Relaxed surfaces of AlZn5 (P63/mmc)

Miller indices refer to the conventional cell with roughly a = 2.6 Å, c = 29.0 Å. A slab's termination, or an adsorbate's site, needn't be the most stable one. Unless it was free, the lattice is the bulk crystal's, which may come from another functional.

A (0001) slab (2 Al and 10 Zn atoms), relaxed in r2SCAN+rVV10 with the first 8 atoms held:
12
Lattice="2.7216 0 0 -1.3608 2.3569 0 0 0 38.6811" pbc="T T F"
Zn 1.361 0.786 11.385
Al 0 0 13.703
Zn 0 1.571 16.022
Zn 1.361 0.786 18.244
Zn 0 0 20.437
Zn 1.361 0.786 22.63
Zn 0 1.571 24.852
Al 0 0 27.17
Zn 0 0 6.908
Zn 0 1.571 9.183
Zn 1.361 0.786 29.454
Zn 0 1.571 31.719

A (0001) slab (2 Al and 10 Zn atoms), relaxed in r2SCAN+rVV10 with the first 8 atoms held:
12
Lattice="2.7216 0 0 -1.3608 2.3569 0 0 0 38.6517" pbc="T T F"
Zn 0 1.571 11.356
Zn 1.361 0.786 13.578
Al 0 0 15.896
Zn 0 1.571 18.215
Zn 1.361 0.786 20.437
Zn 0 0 22.63
Zn 1.361 0.786 24.823
Zn 0 1.571 27.045
Zn 0 1.571 6.906
Zn 0 0 9.163
Al 0 0 29.309
Zn 1.361 0.786 31.604
